Relaxed structures from a DFT study of the aqueous equilibrium [In(H2O)6]³⁺ + CH4N2S ⇌ [In(CH4N2S)(H2O)5]³⁺ + H2O; ligand, in any protonation state: thiourea

They can include metastable forms and fragments. Learned potentials proposed many of the starting structures.

A dissolved species (1 C, 14 H, 1 In, 2 N, 5 O and 1 S atoms, charge +3, singlet), relaxed in B3LYP-D4 in a continuum of water:
24
pbc="F F F"
In -0.862 0.009 0.273
N 2.593 1.036 -2.634
C 1.982 0.86 -1.468
N 2.61 0.267 -0.464
S 0.36 1.508 -1.33
H 3.573 0.781 -2.755
H 2.101 1.434 -3.429
H 3.55 -0.106 -0.594
H 2.187 0.192 0.462
O 0.759 0.013 1.843
O -2.021 -1.156 1.767
O -0.177 -1.976 -0.472
O -1.911 1.777 1.159
O -2.713 -0.245 -0.946
H 0.715 0.757 2.471
H 0.812 -0.797 2.382
H -1.482 -1.659 2.402
H -2.658 -1.788 1.389
H 0.772 -2.071 -0.667
H -0.406 -2.716 0.118
H -2.631 1.549 1.774
H -1.345 2.41 1.636
H -3.227 0.568 -1.094
H -2.582 -0.648 -1.823

A dissolved species (1 C, 16 H, 1 In, 2 N, 6 O and 1 S atoms, charge +3, singlet), relaxed in B3LYP-D4 in a continuum of water:
27
pbc="F F F"
In -0.804 -0.141 -0.004
N 2.613 0.859 -0.523
C 2.335 1.151 0.738
N 3.315 1.372 1.608
S 0.704 1.341 1.344
H 3.582 0.751 -0.822
H 1.876 0.73 -1.221
H 3.117 1.545 2.59
H 4.29 1.381 1.309
O -2.602 0.526 1.279
O 0.589 -1.941 -0.455
O -1.869 1.727 -0.972
O -2.324 -1.29 -1.086
O 0.236 0.17 -2.078
O -1.112 -1.619 1.801
H 1.522 -1.746 -0.646
H -2.86 1.46 1.213
H -2.492 1.487 -1.679
H -1.613 -2.421 1.573
H -2.008 -2.132 -1.459
H -0.178 0.803 -2.688
H -3.119 -1.503 -0.565
H -2.585 0.295 2.222
H 0.6 -2.639 0.221
H -0.312 -1.931 2.256
H -1.288 2.404 -1.359
H 0.387 -0.64 -2.596

A dissolved species (1 C, 14 H, 1 In, 2 N, 5 O and 1 S atoms, charge +3, singlet), relaxed in B3LYP-D4 in a continuum of water:
24
pbc="F F F"
In -0.82 0.258 -0.268
N 2.403 -1.276 0.263
C 1.662 -1.42 1.353
N 2.229 -1.502 2.548
S -0.082 -1.589 1.274
H 1.99 -1.319 -0.664
H 3.415 -1.175 0.329
H 3.244 -1.526 2.649
H 1.663 -1.539 3.392
O 0.088 -0.339 -2.231
O -1.801 1.783 -1.563
O -2.627 -0.984 -0.747
O 0.724 1.832 0.042
O -2.082 1.305 1.261
H -2.474 -1.738 -1.345
H -2.859 0.805 1.568
H 0.965 0.047 -2.408
H -1.933 2.655 -1.15
H 0.837 2.422 -0.725
H -1.364 1.948 -2.416
H 1.618 1.537 0.289
H -3.363 -0.481 -1.139
H -1.612 1.591 2.064
H 0.18 -1.297 -2.376

A dissolved species (1 C, 14 H, 1 In, 2 N, 5 O and 1 S atoms, charge +3, singlet), relaxed in B3LYP-D4 in a continuum of water:
24
pbc="F F F"
In -0.245 0.614 0.573
N 0.986 -2.868 -0.506
C -0.216 -2.373 -0.747
N -0.739 -2.399 -1.96
S -1.168 -1.711 0.586
H 1.367 -2.865 0.436
H 1.546 -3.286 -1.25
H -1.662 -2.009 -2.132
H -0.239 -2.818 -2.745
O 1.466 0.208 1.961
O 1.188 0.573 -1.14
O -1.542 1.07 2.339
O -1.79 1.549 -0.751
O 0.469 2.71 0.808
H 2.012 -0.568 1.746
H 2.086 0.952 2.065
H 1.937 -0.037 -1.023
H 0.789 0.343 -1.999
H -1.064 1.367 3.134
H -2.233 1.737 2.176
H -2.156 1.001 -1.467
H -1.501 2.38 -1.169
H 0.928 3.069 0.028
H -0.218 3.359 1.039

A dissolved species (1 C, 16 H, 1 In, 2 N, 6 O and 1 S atoms, charge +3, singlet), relaxed in B3LYP-D4 in a continuum of water:
27
pbc="F F F"
In -0.8 -0.13 -0.007
N 2.631 0.831 -0.504
C 2.343 1.151 0.748
N 3.317 1.38 1.624
S 0.708 1.361 1.335
H 3.601 0.713 -0.793
H 1.899 0.708 -1.208
H 3.11 1.574 2.599
H 4.294 1.379 1.333
O -2.615 0.508 1.268
O 0.567 -1.944 -0.512
O -1.868 1.74 -0.967
O -2.318 -1.28 -1.09
O 0.246 0.191 -2.071
O -1.043 -1.566 1.838
H 1.524 -1.787 -0.445
H -2.897 1.432 1.171
H -2.506 1.501 -1.662
H -1.661 -2.299 1.677
H -1.99 -2.094 -1.513
H -0.172 0.811 -2.693
H -3.089 -1.542 -0.555
H -2.582 0.316 2.22
H 0.397 -2.751 0.001
H -0.22 -1.985 2.143
H -1.288 2.408 -1.368
H 0.409 -0.629 -2.569

A dissolved species (1 C, 16 H, 1 In, 2 N, 6 O and 1 S atoms, charge +3, singlet), relaxed in B3LYP-D4 in a continuum of water:
27
pbc="F F F"
In -0.809 -0.148 0.005
N 2.598 0.872 -0.541
C 2.332 1.159 0.724
N 3.32 1.388 1.583
S 0.706 1.33 1.35
H 3.564 0.775 -0.851
H 1.855 0.733 -1.23
H 3.132 1.559 2.567
H 4.291 1.408 1.271
O -2.601 0.53 1.285
O 0.611 -1.937 -0.402
O -1.854 1.733 -0.96
O -2.325 -1.292 -1.085
O 0.222 0.146 -2.08
O -1.169 -1.659 1.775
H 1.515 -1.732 -0.698
H -2.837 1.472 1.257
H -2.499 1.502 -1.65
H -1.56 -2.503 1.492
H -2.004 -2.129 -1.465
H -0.196 0.777 -2.689
H -3.117 -1.515 -0.564
H -2.601 0.257 2.217
H 0.715 -2.558 0.338
H -0.394 -1.899 2.312
H -1.269 2.396 -1.363
H 0.376 -0.663 -2.599

A dissolved species with 12 outer waters (1 C, 38 H, 1 In, 2 N, 17 O and 1 S atoms, charge +3, singlet), relaxed in B3LYP-D4 in a continuum of water:
60
pbc="F F F"
In -0.726 0.137 0.797
N 0.643 -3.318 0.141
C -0.516 -2.882 -0.319
N -0.84 -2.969 -1.601
S -1.692 -2.202 0.807
H 0.85 -3.238 1.142
H 1.402 -3.6 -0.493
H -1.668 -2.468 -1.946
H -0.178 -3.348 -2.276
O 0.809 -0.238 2.33
O 0.58 -0.124 -0.934
O -2.14 0.666 2.461
O -2.24 0.89 -0.701
O -0.006 2.253 0.879
H 0.864 -1.184 2.627
H 1.751 0.019 2.107
H 1.531 -0.418 -0.814
H 0.586 0.582 -1.629
H -1.89 1.536 2.859
H -3.061 0.762 2.107
H -2.461 0.216 -1.406
H -1.93 1.725 -1.135
H -0.362 2.763 0.102
H -0.327 2.699 1.703
O 2.809 2.697 0.519
H 3.028 2.432 -0.402
H 1.838 2.597 0.595
O 0.893 1.79 -2.836
H 0.765 1.516 -3.756
H 1.872 1.82 -2.685
O 3.149 -3.526 -1.373
H 3.191 -3.667 -2.333
H 3.845 -4.096 -1.009
O -4.42 0.723 0.969
H -3.781 0.983 0.266
H -5.055 1.452 1.035
O -3 -1.113 -2.287
H -3.842 -1.288 -1.79
H -3.266 -0.923 -3.199
O -1.069 3.066 3.242
H -1.6 3.875 3.316
H -0.485 3.067 4.018
O 3.448 1.613 -1.988
H 3.493 0.678 -1.676
H 4.273 1.785 -2.467
O 3.323 0.362 1.726
H 3.954 0.403 2.46
H 3.256 1.284 1.35
O -0.969 3.142 -1.451
H -1.259 4.015 -1.756
H -0.268 2.825 -2.073
O 3.116 -0.818 -0.744
H 3.236 -1.781 -0.912
H 3.361 -0.631 0.188
O 1.092 -2.842 3.007
H 1.94 -3.033 3.439
H 0.417 -3.223 3.591
O -5.178 -1.45 -0.674
H -5.041 -0.707 -0.045
H -6.046 -1.287 -1.074

A dissolved species with 12 outer waters (1 C, 40 H, 1 In, 2 N, 18 O and 1 S atoms, charge +3, singlet), relaxed in B3LYP-D4 in a continuum of water:
63
pbc="F F F"
In -1.212 0.097 0.449
N 1.702 1.976 -0.483
C 1.353 2.385 0.733
N 2.251 2.944 1.535
S -0.3 2.301 1.297
H 2.694 1.899 -0.744
H 1.043 1.408 -1.026
H 1.98 3.242 2.467
H 3.236 3.053 1.255
O -3.033 0.663 1.76
O 0.965 -0.881 0.664
O -2.784 1.321 -0.822
O -2.208 -1.706 -0.259
O -0.259 0.218 -1.618
O -1.099 -1.119 2.455
H 1.702 -0.849 0.007
H -3.74 1.071 1.235
H -3.443 0.69 -1.208
H -0.844 -2.038 2.219
H -1.6 -2.357 -0.717
H -0.676 0.796 -2.303
H -2.684 -2.237 0.458
H -3.46 -0.018 2.338
H 0.846 -1.834 0.892
H -0.335 -0.791 2.989
H -2.377 1.772 -1.599
H 0.201 -0.546 -2.056
O -4.394 -0.702 -1.684
H -3.672 -1.259 -1.32
H -4.383 -0.862 -2.64
O 1.157 -1.822 -2.627
H 2.002 -1.593 -2.165
H 1.357 -1.868 -3.574
O 5.1 3.046 0.852
H 5.492 3.9 0.608
H 5.66 2.71 1.57
O -4.224 -1.201 3.356
H -3.815 -1.27 4.235
H -5.171 -1.075 3.525
O 0.133 -3.389 1.348
H 0.697 -4.088 1.712
H -0.088 -3.655 0.426
O 3.158 -1.035 -0.988
H 3.692 -0.209 -1.084
H 3.766 -1.706 -0.643
O -3.512 -3.126 1.513
H -2.918 -3.765 1.937
H -3.786 -2.511 2.234
O -1.392 2.224 -2.994
H -0.741 2.964 -2.882
H -1.755 2.297 -3.889
O 4.463 1.362 -1.221
H 4.836 1.937 -0.512
H 4.852 1.67 -2.053
O 1.364 -0.299 3.399
H 1.509 -0.345 2.43
H 1.468 0.637 3.627
O -0.538 -3.482 -1.311
H -0.898 -4.189 -1.867
H 0.12 -2.991 -1.864
O 0.459 4.135 -2.41
H 1.067 3.651 -1.823
H 1.017 4.449 -3.139
